Relaxed structures from a DFT study of Si substituting for W at the coincidence interface of tetragonal WSi2(110) with N-terminated TiN(111)

They can include metastable forms and reference structures, such as a clean host or a free molecule. Learned potentials proposed many of the starting structures, and made any amorphous part.

A periodic cell (N36Si53Ti27W25), relaxed in r2SCAN with the first 30 atoms held:
141
Lattice="9.0291 0 0 4.4596 7.8509 0 0.211 0.8546 23.8092" pbc="T T T"
Ti 1.488 0.871 19.346
Ti 7.527 0.857 19.289
Ti 6.018 3.502 19.304
Ti 9.008 3.496 19.255
Ti 4.458 6.132 19.273
Ti 7.488 6.1 19.286
Ti 10.525 6.139 19.298
Ti 4.536 0.872 19.383
Ti 3.003 3.52 19.427
N 1.38 2.684 20.333
N 7.472 7.735 20.333
N 4.603 2.68 20.39
N 3.004 5.223 20.354
N 8.992 5.24 20.44
N 4.514 7.879 20.362
N 10.48 7.886 20.368
N 7.53 2.649 20.507
N 6.009 5.255 20.503
W 7.517 4.397 21.996
Si 5.136 3.008 22.128
Si 9.947 2.996 22.067
Si 9.708 5.662 22.109
Si 7.502 7.181 22.072
Si 7.518 1.8 22.158
Si 5.261 5.669 22.156
W 2.986 4.462 22.406
W 5.163 8.274 22.364
W 9.798 8.267 22.392
Si 12.005 7.001 22.517
Si 2.984 1.752 22.559
Si 8.408 4.162 0.618
W 8.447 1.567 0.739
Si 6.213 2.884 0.68
W 6.17 5.476 0.74
Si 1.675 0.241 0.825
Si 6.2 0.265 0.754
W 3.955 1.57 0.807
Si 1.66 2.892 0.757
Si 3.93 4.169 0.758
W 10.672 5.482 0.821
Si 3.916 6.802 0.796
Si 8.43 6.772 0.751
Si 2.856 0.918 3.042
Si 7.368 0.921 3.006
Si 5.089 2.219 3.04
Si 9.586 2.215 3.018
W 2.824 3.521 3.043
W 7.337 3.525 3.018
Si 5.088 4.838 3.011
Si 9.584 4.832 3.035
Si 7.307 6.127 3.013
Si 11.813 6.129 3.033
W 5.05 7.45 3.043
W 9.563 7.456 3.042
Si 6.244 0.249 5.292
Si 1.733 0.251 5.311
W 3.987 1.57 5.31
W 8.503 1.563 5.301
Si 1.73 2.876 5.306
Si 6.248 2.879 5.296
Si 3.958 4.174 5.314
Si 8.472 4.173 5.303
W 6.218 5.489 5.3
W 10.732 5.482 5.307
Si 3.957 6.799 5.309
Si 8.475 6.803 5.297
W 9.607 7.449 7.55
Si 2.891 0.913 7.614
Si 7.393 0.905 7.561
Si 5.133 2.212 7.598
Si 9.654 2.22 7.58
W 2.864 3.525 7.6
W 7.373 3.535 7.573
Si 5.125 4.839 7.58
Si 9.632 4.836 7.608
Si 7.374 6.149 7.561
Si 11.87 6.146 7.595
W 5.101 7.44 7.571
W 4.048 1.542 9.829
W 8.518 1.544 9.759
Si 3.962 4.164 9.838
W 6.325 5.524 9.844
W 10.766 5.508 9.819
Si 10.767 8.105 9.806
Si 6.32 2.854 9.882
Si 8.531 4.127 9.861
Si 4.004 6.832 9.876
Si 8.548 6.816 9.874
Si 6.199 8.124 9.868
Si 1.729 2.843 10.032
Si 5.227 4.8 11.799
Si 4.417 0.843 12.191
Si 8.356 1.387 12.155
W 3.046 3.555 12.167
Si 7.429 6.12 12.239
Si 10.386 6.094 12.193
N 10.25 7.746 12.988
N 8.901 5.401 13.067
N 7.548 7.741 13.079
N 4.464 2.36 13.197
N 6.105 5.33 13.227
N 11.754 5.368 13.182
N 7.555 2.497 13.276
N 1.493 2.64 13.284
N 13.386 7.987 13.272
Ti 2.929 1.76 14.404
Ti 6.003 1.759 14.409
Ti 7.525 4.19 14.351
Ti 4.396 4.337 14.368
Ti 10.451 4.335 14.415
Ti 11.988 6.998 14.376
Ti 5.835 7.113 14.387
Ti 9.154 1.838 14.498
Ti 8.934 6.979 14.563
N 4.486 0.87 15.646
N 7.483 0.867 15.634
N 2.979 3.502 15.609
N 5.974 3.486 15.56
N 4.439 6.121 15.555
N 7.448 6.109 15.612
N 10.469 6.122 15.634
N 1.512 0.862 15.668
N 8.981 3.524 15.662
Ti 1.488 2.624 16.838
Ti 4.515 2.598 16.835
Ti 7.495 2.623 16.824
Ti 5.995 5.239 16.78
Ti 8.978 5.231 16.826
Ti 2.954 5.282 16.83
Ti 4.428 7.865 16.848
Ti 10.464 7.845 16.876
Ti 7.456 7.886 16.853
N 4.489 4.368 18.049
N 7.471 4.368 18.048
N 5.966 6.97 18.034
N 3.011 1.76 18.093
N 6.006 1.763 18.068
N 9.02 1.761 18.059
N 10.508 4.378 18.056
N 8.972 6.981 18.058
N 11.992 6.987 18.093

A periodic cell (N36Si53Ti27W25), relaxed in r2SCAN with the first 30 atoms held:
141
Lattice="9.0291 0 0 4.4596 7.8509 0 0.211 0.8546 23.8092" pbc="T T T"
Ti 1.488 0.871 19.346
Ti 7.527 0.857 19.289
Ti 6.018 3.502 19.304
Ti 9.008 3.496 19.255
Ti 4.458 6.132 19.273
Ti 7.488 6.1 19.286
Ti 10.525 6.139 19.298
Ti 4.536 0.872 19.383
Ti 3.003 3.52 19.427
N 1.38 2.684 20.333
N 7.472 7.735 20.333
N 4.603 2.68 20.39
N 3.004 5.223 20.354
N 8.992 5.24 20.44
N 4.514 7.879 20.362
N 10.48 7.886 20.368
N 7.53 2.649 20.507
N 6.009 5.255 20.503
W 7.517 4.397 21.996
Si 5.136 3.008 22.128
Si 9.947 2.996 22.067
Si 9.708 5.662 22.109
Si 7.502 7.181 22.072
Si 7.518 1.8 22.158
Si 5.261 5.669 22.156
W 2.986 4.462 22.406
W 5.163 8.274 22.364
W 9.798 8.267 22.392
Si 12.005 7.001 22.517
Si 2.984 1.752 22.559
Si 8.346 4.171 0.612
W 8.38 1.577 0.737
Si 6.146 2.892 0.682
Si 10.625 2.899 0.746
W 6.106 5.487 0.74
Si 8.367 6.783 0.745
Si 1.612 0.256 0.823
Si 6.139 0.275 0.761
W 3.892 1.58 0.815
Si 3.866 4.179 0.767
W 10.606 5.49 0.809
Si 12.884 6.816 0.796
Si 2.734 0.933 3.042
Si 7.25 0.937 3.01
Si 4.968 2.232 3.049
Si 9.467 2.231 3.019
W 2.701 3.535 3.037
W 7.215 3.54 3.012
Si 9.463 4.848 3.024
Si 4.966 4.854 3.007
Si 7.191 6.144 3.012
Si 11.693 6.148 3.032
W 4.931 7.464 3.042
W 9.445 7.47 3.037
Si 1.559 0.278 5.321
Si 6.075 0.274 5.299
W 3.813 1.59 5.305
W 8.327 1.59 5.294
Si 6.074 2.9 5.294
Si 10.579 2.894 5.311
Si 3.778 4.197 5.295
Si 8.297 4.192 5.296
W 6.045 5.508 5.287
W 10.553 5.508 5.293
Si 8.299 6.829 5.29
Si 12.812 6.825 5.315
Si 4.865 4.851 7.533
Si 7.138 6.187 7.548
W 9.384 7.491 7.547
Si 2.653 0.945 7.642
Si 7.183 0.95 7.587
Si 4.903 2.249 7.593
Si 9.418 2.242 7.635
W 2.631 3.549 7.574
W 7.155 3.543 7.564
Si 9.404 4.863 7.565
Si 11.652 6.171 7.6
W 4.855 7.497 7.553
W 5.975 5.536 9.655
Si 8.226 4.313 9.82
W 10.489 5.539 9.813
Si 8.238 6.857 9.823
Si 10.492 8.106 9.788
W 3.794 1.598 9.886
W 8.239 1.579 9.866
Si 5.999 2.927 9.885
Si 10.56 2.927 9.941
Si 3.731 4.222 9.875
Si 3.75 6.794 9.881
Si 5.884 8.013 10.075
Si 6.742 4.837 11.763
Si 2.185 1.218 11.972
W 9.025 3.58 12.073
Si 7.797 0.949 12.243
Si 4.632 1.1 12.231
Si 10.655 6.009 12.218
N 10.61 7.923 12.805
N 1.597 2.455 13.142
N 7.69 8.071 13.117
N 9.236 5.373 13.192
N 7.629 2.446 13.263
N 4.669 2.502 13.315
N 6.097 5.228 13.303
N 2.913 5.366 13.277
N 4.383 7.946 13.297
Ti 4.518 4.332 14.247
Ti 7.679 4.334 14.279
Ti 5.994 6.996 14.318
Ti 10.611 4.294 14.386
Ti 9.139 1.746 14.503
Ti 3.068 1.823 14.495
Ti 6.138 1.848 14.529
Ti 8.995 6.945 14.461
Ti 12.146 6.951 14.484
N 1.589 0.844 15.64
N 4.591 0.875 15.639
N 3.094 3.524 15.627
N 6.076 3.514 15.593
N 9.07 3.522 15.632
N 4.552 6.104 15.564
N 7.553 6.121 15.568
N 10.537 6.132 15.636
N 7.584 0.866 15.675
Ti 1.57 2.632 16.841
Ti 3.021 5.234 16.819
Ti 9.044 5.242 16.823
Ti 6.052 5.25 16.752
Ti 4.525 2.606 16.878
Ti 7.58 2.636 16.858
Ti 4.514 7.869 16.857
Ti 7.537 7.887 16.853
Ti 10.537 7.881 16.893
N 4.537 4.382 18.05
N 6.016 6.97 18.037
N 3.042 1.764 18.108
N 6.047 1.773 18.074
N 9.057 1.759 18.063
N 7.516 4.383 18.055
N 10.543 4.375 18.057
N 9.011 6.984 18.056
N 12.029 6.979 18.088

A periodic cell (N36Si52Ti27W26), relaxed in r2SCAN with the first 30 atoms held:
141
Lattice="9.0291 0 0 4.4596 7.8509 0 0.211 0.8546 23.8092" pbc="T T T"
Ti 1.488 0.871 19.346
Ti 7.527 0.857 19.289
Ti 6.018 3.502 19.304
Ti 9.008 3.496 19.255
Ti 4.458 6.132 19.273
Ti 7.488 6.1 19.286
Ti 10.525 6.139 19.298
Ti 4.536 0.872 19.383
Ti 3.003 3.52 19.427
N 1.38 2.684 20.333
N 7.472 7.735 20.333
N 4.603 2.68 20.39
N 3.004 5.223 20.354
N 8.992 5.24 20.44
N 4.514 7.879 20.362
N 10.48 7.886 20.368
N 7.53 2.649 20.507
N 6.009 5.255 20.503
W 7.517 4.397 21.996
Si 5.136 3.008 22.128
Si 9.947 2.996 22.067
Si 9.708 5.662 22.109
Si 7.502 7.181 22.072
Si 7.518 1.8 22.158
Si 5.261 5.669 22.156
W 2.986 4.462 22.406
W 5.163 8.274 22.364
W 9.798 8.267 22.392
Si 12.005 7.001 22.517
Si 2.984 1.752 22.559
Si 8.353 4.167 0.607
W 8.388 1.573 0.734
Si 6.154 2.888 0.676
Si 10.632 2.896 0.744
W 6.114 5.482 0.737
Si 8.375 6.778 0.741
Si 1.619 0.251 0.818
Si 6.147 0.27 0.756
W 3.9 1.575 0.811
Si 3.874 4.175 0.762
W 10.614 5.486 0.808
Si 3.862 6.811 0.792
Si 2.75 0.926 3.031
Si 7.265 0.931 3
Si 4.985 2.227 3.038
Si 9.48 2.224 3.011
W 2.716 3.527 3.034
W 7.231 3.534 3.009
Si 4.981 4.846 3
Si 9.478 4.841 3.019
Si 7.205 6.136 3.003
Si 11.706 6.138 3.025
W 4.945 7.456 3.036
W 9.459 7.463 3.035
Si 1.578 0.265 5.296
Si 6.097 0.263 5.291
W 3.834 1.583 5.298
W 8.348 1.578 5.289
Si 6.099 2.89 5.28
Si 10.601 2.886 5.299
Si 3.797 4.185 5.291
Si 8.32 4.184 5.288
W 6.066 5.498 5.282
W 10.577 5.493 5.295
Si 8.324 6.817 5.279
Si 12.826 6.812 5.298
Si 4.901 4.843 7.514
Si 7.177 6.171 7.529
W 4.882 7.486 7.537
W 9.42 7.466 7.533
Si 2.682 0.929 7.58
Si 7.204 0.929 7.587
Si 4.932 2.233 7.573
Si 9.438 2.231 7.596
W 2.655 3.545 7.595
W 7.19 3.529 7.563
Si 9.445 4.853 7.579
Si 11.67 6.154 7.61
W 6.019 5.546 9.644
W 3.801 1.565 9.797
Si 6.046 2.885 9.849
Si 3.823 4.236 9.845
Si 8.248 4.268 9.804
Si 8.266 6.842 9.808
Si 10.499 8.099 9.821
W 8.273 1.552 9.863
W 10.508 5.521 9.889
Si 3.81 6.824 9.863
Si 5.971 8.073 9.861
Si 1.522 2.796 9.95
Si 6.784 4.896 11.765
W 2.804 3.543 12.05
W 9.094 3.587 12.068
Si 3.996 1.168 12.152
Si 7.814 0.907 12.274
Si 10.613 6.118 12.264
N 10.793 7.795 12.962
N 7.63 2.445 13.238
N 4.48 2.553 13.203
N 2.948 5.286 13.201
N 9.249 5.385 13.232
N 1.532 2.591 13.299
N 6.095 5.219 13.299
N 4.452 7.936 13.307
N 7.654 7.967 13.279
Ti 6.02 7.069 14.245
Ti 4.536 4.339 14.257
Ti 7.642 4.324 14.314
Ti 6.061 1.8 14.449
Ti 2.974 1.801 14.523
Ti 9.168 1.786 14.467
Ti 10.562 4.355 14.526
Ti 12.122 6.944 14.471
Ti 8.992 6.981 14.466
N 4.578 0.892 15.635
N 7.563 0.874 15.631
N 6.054 3.5 15.57
N 4.559 6.105 15.571
N 7.55 6.128 15.574
N 1.556 0.841 15.655
N 3.081 3.529 15.655
N 9.031 3.518 15.666
N 10.558 6.14 15.669
Ti 7.553 2.626 16.834
Ti 9.05 5.25 16.831
Ti 6.05 5.25 16.755
Ti 1.538 2.623 16.877
Ti 4.537 2.616 16.867
Ti 3.039 5.245 16.859
Ti 4.504 7.868 16.859
Ti 7.538 7.89 16.853
Ti 10.528 7.859 16.879
N 7.513 4.373 18.049
N 6.01 6.969 18.032
N 3.04 1.763 18.108
N 6.044 1.767 18.067
N 9.047 1.757 18.064
N 4.543 4.378 18.055
N 10.543 4.376 18.068
N 9.006 6.984 18.064
N 12.026 6.987 18.092

A slab (N36Si53Ti27W25), relaxed in r2SCAN with the first 30 atoms held:
141
Lattice="9.0291 0 0 4.4596 7.8509 0 0 0 35.81" pbc="T T F"
Ti 9.008 3.496 12.332
Ti 1.488 0.871 12.423
Ti 7.527 0.857 12.367
Ti 6.018 3.502 12.382
Ti 4.458 6.132 12.35
Ti 7.488 6.1 12.364
Ti 10.525 6.139 12.375
Ti 4.536 0.872 12.461
Ti 3.003 3.52 12.505
N 0.054 0.028 13.44
N 6.02 0.035 13.446
N 10.409 2.684 13.41
N 3.004 5.223 13.431
N 7.472 7.735 13.411
N 4.603 2.68 13.467
N 8.992 5.24 13.517
N 7.53 2.649 13.585
N 6.009 5.255 13.58
Si 9.947 2.996 15.145
W 7.517 4.397 15.073
Si 7.518 1.8 15.235
Si 5.136 3.008 15.206
Si 5.261 5.669 15.233
Si 9.708 5.662 15.187
Si 7.502 7.181 15.15
W 0.703 0.423 15.442
W 5.338 0.416 15.47
W 2.986 4.462 15.484
Si 2.984 1.752 15.637
Si 12.005 7.001 15.594
Si 7.486 6.126 5.452
N 6.126 5.322 6.403
N 8.857 5.328 6.398
N 7.481 7.7 6.405
N 0.022 0.005 6.537
N 6.013 0.006 6.539
N 1.5 2.633 6.471
N 4.499 2.632 6.475
N 7.513 2.643 6.533
N 2.98 5.235 6.476
Ti 2.999 1.732 7.199
Ti 4.5 4.377 7.217
Ti 10.485 4.379 7.203
Ti 6.005 1.754 7.281
Ti 9.021 1.754 7.276
Ti 11.991 6.98 7.276
Ti 7.497 4.28 7.44
Ti 5.891 7.038 7.465
Ti 9.066 7.037 7.471
N 1.536 0.892 8.736
N 4.501 0.892 8.744
N 2.999 3.495 8.724
N 5.993 3.511 8.744
N 9.029 3.514 8.737
N 4.487 6.1 8.733
N 10.499 6.103 8.734
N 7.529 0.887 8.771
N 7.495 6.124 8.827
Ti 6.059 0.021 9.948
Ti 9.021 0.021 9.938
Ti 1.508 2.624 9.879
Ti 4.508 2.621 9.904
Ti 7.519 2.614 9.927
Ti 6.003 5.245 9.946
Ti 9.002 5.249 9.942
Ti 12.014 5.26 9.898
Ti 3.026 0.006 9.96
N 3.015 1.765 11.148
N 6.015 1.765 11.144
N 9.035 1.763 11.123
N 4.493 4.365 11.134
N 7.5 4.366 11.137
N 10.524 4.368 11.122
N 5.98 6.99 11.13
N 8.999 6.992 11.141
N 12.001 6.983 11.163
Si 8.592 5.019 17.497
Si 6.385 1.123 17.64
W 8.629 2.422 17.613
Si 6.393 3.74 17.563
Si 10.869 3.748 17.636
Si 4.114 5.027 17.646
W 6.353 6.335 17.615
Si 8.613 7.627 17.631
Si 1.86 1.101 17.709
W 4.139 2.427 17.691
W 10.854 6.338 17.698
Si 13.127 7.659 17.68
W 0.747 0.457 19.918
W 5.261 0.461 19.918
Si 3.012 1.774 19.922
Si 7.525 1.778 19.889
Si 5.249 3.077 19.921
Si 9.743 3.073 19.897
W 2.98 4.377 19.915
W 7.495 4.382 19.889
Si 5.243 5.695 19.89
Si 9.74 5.689 19.911
Si 7.468 6.986 19.89
Si 11.971 6.988 19.913
Si 1.867 1.11 22.191
Si 6.384 1.111 22.177
W 4.124 2.427 22.179
W 8.633 2.421 22.169
Si 6.38 3.733 22.17
Si 10.887 3.732 22.173
Si 4.092 5.033 22.186
Si 8.607 5.032 22.182
W 6.35 6.346 22.156
W 10.866 6.343 22.176
Si 8.606 7.659 22.169
Si 13.114 7.659 22.183
W 0.755 0.459 24.42
W 5.258 0.457 24.411
W 2.969 4.381 24.445
W 7.495 4.392 24.419
Si 5.244 5.704 24.431
Si 7.488 7.01 24.424
Si 3 1.777 24.466
Si 7.509 1.768 24.48
Si 5.246 3.075 24.496
Si 9.754 3.074 24.459
Si 9.748 5.691 24.465
Si 11.985 7.003 24.497
Si 4.132 5.058 26.628
W 6.36 6.354 26.61
Si 6.274 1.049 26.727
Si 1.856 1.126 26.702
W 4.118 2.439 26.702
W 8.605 2.406 26.653
Si 8.618 5.021 26.701
W 10.876 6.339 26.702
Si 8.592 7.653 26.725
Si 10.838 3.706 26.892
Si 6.457 3.776 26.867
Si 13.195 7.714 26.869
Si 7.418 1.718 28.748
Si 5.267 5.724 28.728
W 3.202 4.519 28.783
Si 5.232 3.03 28.912
Si 11.94 7.02 28.913

A slab (N36Si52Ti27W26), relaxed in r2SCAN with the first 30 atoms held:
141
Lattice="9.0291 0 0 4.4596 7.8509 0 0 0 35.81" pbc="T T F"
Ti 9.008 3.496 12.332
Ti 1.488 0.871 12.423
Ti 7.527 0.857 12.367
Ti 6.018 3.502 12.382
Ti 4.458 6.132 12.35
Ti 7.488 6.1 12.364
Ti 10.525 6.139 12.375
Ti 4.536 0.872 12.461
Ti 3.003 3.52 12.505
N 0.054 0.028 13.44
N 6.02 0.035 13.446
N 10.409 2.684 13.41
N 3.004 5.223 13.431
N 7.472 7.735 13.411
N 4.603 2.68 13.467
N 8.992 5.24 13.517
N 7.53 2.649 13.585
N 6.009 5.255 13.58
Si 9.947 2.996 15.145
W 7.517 4.397 15.073
Si 7.518 1.8 15.235
Si 5.136 3.008 15.206
Si 5.261 5.669 15.233
Si 9.708 5.662 15.187
Si 7.502 7.181 15.15
W 0.703 0.423 15.442
W 5.338 0.416 15.47
W 2.986 4.462 15.484
Si 2.984 1.752 15.637
Si 12.005 7.001 15.594
N 0.004 0.006 6.504
N 3.014 0.007 6.503
N 6.023 0.007 6.506
N 1.492 2.624 6.503
N 4.501 2.624 6.509
N 7.509 2.622 6.502
N 2.978 5.24 6.507
N 5.985 5.24 6.502
N 8.997 5.241 6.5
Ti 6.003 1.746 7.249
Ti 9.016 1.747 7.241
Ti 4.48 4.364 7.25
Ti 7.492 4.364 7.228
Ti 10.502 4.364 7.243
Ti 5.968 6.983 7.241
Ti 8.979 6.983 7.242
Ti 11.988 6.981 7.25
Ti 2.996 1.747 7.251
N 1.523 0.889 8.785
N 4.514 0.888 8.792
N 7.529 0.887 8.778
N 2.999 3.493 8.793
N 6.004 3.5 8.792
N 9.022 3.5 8.787
N 4.487 6.113 8.779
N 7.495 6.121 8.787
N 10.5 6.115 8.782
Ti 0.012 0.014 9.908
Ti 3.028 0.015 9.899
Ti 6.038 0.016 9.918
Ti 1.509 2.629 9.9
Ti 4.508 2.627 9.926
Ti 7.519 2.622 9.881
Ti 2.988 5.245 9.919
Ti 5.99 5.25 9.88
Ti 9.018 5.254 9.875
N 6.025 1.76 11.137
N 9.026 1.759 11.118
N 4.503 4.373 11.138
N 7.501 4.371 11.124
N 10.514 4.376 11.126
N 5.984 6.986 11.118
N 8.995 6.986 11.127
N 3.016 1.759 11.155
N 12.002 6.991 11.154
Si 8.593 5.019 17.495
Si 6.387 1.123 17.64
W 8.63 2.423 17.616
Si 6.396 3.74 17.563
Si 10.871 3.749 17.636
Si 4.115 5.026 17.645
W 6.354 6.334 17.618
Si 8.615 7.628 17.632
Si 1.861 1.101 17.708
W 4.141 2.427 17.691
W 10.856 6.338 17.7
Si 13.129 7.66 17.679
W 0.751 0.457 19.92
W 5.264 0.463 19.923
Si 3.017 1.776 19.919
Si 7.529 1.779 19.889
Si 5.252 3.076 19.921
Si 9.745 3.073 19.899
W 2.983 4.376 19.92
W 7.498 4.382 19.894
Si 5.247 5.695 19.884
Si 9.742 5.689 19.905
Si 7.471 6.986 19.889
Si 11.974 6.988 19.911
Si 1.872 1.111 22.181
Si 6.39 1.112 22.181
W 4.131 2.426 22.191
W 8.638 2.422 22.182
Si 6.388 3.733 22.167
Si 10.89 3.731 22.179
Si 4.098 5.031 22.175
Si 8.61 5.03 22.184
W 6.356 6.345 22.162
W 10.87 6.343 22.176
Si 8.613 7.662 22.168
Si 13.122 7.661 22.178
W 5.274 0.446 24.437
W 0.751 0.465 24.424
W 7.515 4.39 24.444
Si 5.25 5.694 24.421
Si 7.482 7.017 24.408
Si 11.996 7.008 24.43
Si 2.995 1.767 24.463
Si 7.522 1.777 24.515
Si 5.25 3.074 24.486
Si 9.756 3.067 24.477
W 2.968 4.388 24.452
Si 9.757 5.695 24.454
Si 4.151 5.066 26.615
W 6.326 6.38 26.608
W 4.128 2.442 26.66
W 8.625 2.406 26.73
Si 8.472 5.089 26.677
W 10.874 6.296 26.718
Si 8.566 7.706 26.726
Si 13.147 7.682 26.748
Si 1.851 1.072 26.764
Si 6.297 1.053 26.773
Si 10.917 3.533 26.81
Si 6.377 3.734 26.912
W 9.926 4.894 28.612
Si 5.46 5.527 28.731
Si 7.387 1.535 28.826
W 3.321 4.33 28.793
Si 5.34 2.917 29.039
Si 11.56 6.818 29.146

A slab (N36Si53Ti27W25), relaxed in r2SCAN with the first 30 atoms held:
141
Lattice="9.0291 0 0 4.4596 7.8509 0 0 0 35.81" pbc="T T F"
Ti 9.008 3.496 12.332
Ti 1.488 0.871 12.423
Ti 7.527 0.857 12.367
Ti 6.018 3.502 12.382
Ti 4.458 6.132 12.35
Ti 7.488 6.1 12.364
Ti 10.525 6.139 12.375
Ti 4.536 0.872 12.461
Ti 3.003 3.52 12.505
N 0.054 0.028 13.44
N 6.02 0.035 13.446
N 10.409 2.684 13.41
N 3.004 5.223 13.431
N 7.472 7.735 13.411
N 4.603 2.68 13.467
N 8.992 5.24 13.517
N 7.53 2.649 13.585
N 6.009 5.255 13.58
Si 9.947 2.996 15.145
W 7.517 4.397 15.073
Si 7.518 1.8 15.235
Si 5.136 3.008 15.206
Si 5.261 5.669 15.233
Si 9.708 5.662 15.187
Si 7.502 7.181 15.15
W 0.703 0.423 15.442
W 5.338 0.416 15.47
W 2.986 4.462 15.484
Si 2.984 1.752 15.637
Si 12.005 7.001 15.594
N 0.004 0.006 6.504
N 3.015 0.007 6.503
N 6.024 0.007 6.506
N 1.492 2.624 6.503
N 4.502 2.624 6.509
N 7.509 2.622 6.502
N 2.978 5.24 6.507
N 5.986 5.24 6.502
N 8.998 5.241 6.5
Ti 6.004 1.746 7.249
Ti 9.017 1.747 7.241
Ti 4.481 4.364 7.25
Ti 7.492 4.364 7.228
Ti 10.503 4.364 7.243
Ti 5.969 6.983 7.241
Ti 8.979 6.983 7.241
Ti 11.989 6.981 7.25
Ti 2.996 1.747 7.251
N 1.523 0.889 8.785
N 4.514 0.888 8.792
N 7.529 0.887 8.778
N 2.999 3.493 8.793
N 6.004 3.5 8.792
N 9.022 3.5 8.786
N 4.487 6.113 8.779
N 7.495 6.121 8.787
N 10.5 6.115 8.782
Ti 0.012 0.014 9.908
Ti 3.028 0.015 9.899
Ti 6.038 0.016 9.918
Ti 1.509 2.629 9.9
Ti 4.509 2.627 9.926
Ti 7.519 2.622 9.881
Ti 2.988 5.245 9.919
Ti 5.99 5.25 9.879
Ti 9.018 5.254 9.875
N 6.025 1.76 11.137
N 9.027 1.759 11.118
N 4.503 4.373 11.137
N 7.501 4.371 11.123
N 10.514 4.376 11.126
N 5.984 6.986 11.118
N 8.995 6.986 11.127
N 3.016 1.759 11.155
N 12.002 6.991 11.154
Si 8.593 5.017 17.494
Si 6.386 1.119 17.639
W 8.629 2.42 17.619
Si 6.396 3.738 17.561
Si 10.87 3.746 17.634
Si 4.116 5.024 17.645
W 6.354 6.331 17.621
Si 8.615 7.625 17.632
Si 1.86 1.098 17.708
W 4.14 2.425 17.694
W 10.856 6.335 17.701
Si 13.129 7.657 17.679
W 0.751 0.451 19.925
W 5.264 0.456 19.927
Si 3.016 1.77 19.918
Si 7.527 1.774 19.887
Si 5.253 3.07 19.919
Si 9.746 3.069 19.895
W 2.983 4.372 19.925
W 7.497 4.378 19.898
Si 5.248 5.691 19.885
Si 9.741 5.684 19.905
Si 7.471 6.981 19.892
Si 11.973 6.984 19.91
Si 1.875 1.105 22.178
Si 6.382 1.101 22.19
W 4.13 2.418 22.191
W 8.635 2.421 22.178
Si 6.383 3.728 22.164
Si 10.895 3.727 22.178
Si 4.099 5.027 22.168
Si 8.61 5.028 22.175
W 6.359 6.337 22.178
W 10.868 6.337 22.183
Si 8.613 7.655 22.175
Si 13.117 7.652 22.18
W 0.743 0.462 24.418
Si 9.758 3.064 24.435
Si 5.223 5.685 24.421
Si 7.478 7.007 24.444
W 5.277 0.447 24.461
Si 3.005 1.75 24.467
Si 7.512 1.769 24.462
Si 5.246 3.054 24.472
W 2.984 4.373 24.453
W 7.501 4.364 24.465
Si 9.775 5.7 24.458
Si 11.998 6.989 24.465
Si 8.563 5.166 26.58
W 6.311 6.383 26.59
Si 6.501 1.011 26.727
Si 1.835 1.074 26.734
W 4.132 2.429 26.666
W 8.67 2.421 26.672
Si 10.913 3.548 26.674
Si 4.11 5.102 26.731
W 10.854 6.302 26.707
Si 13.16 7.696 26.729
Si 6.285 3.795 26.763
Si 8.535 7.74 26.858
W 9.658 4.475 28.611
Si 3.096 4.052 28.652
Si 7.482 5.754 28.677
Si 5.404 1.638 28.756
Si 7.464 3.108 28.778
Si 9.639 7.032 28.912
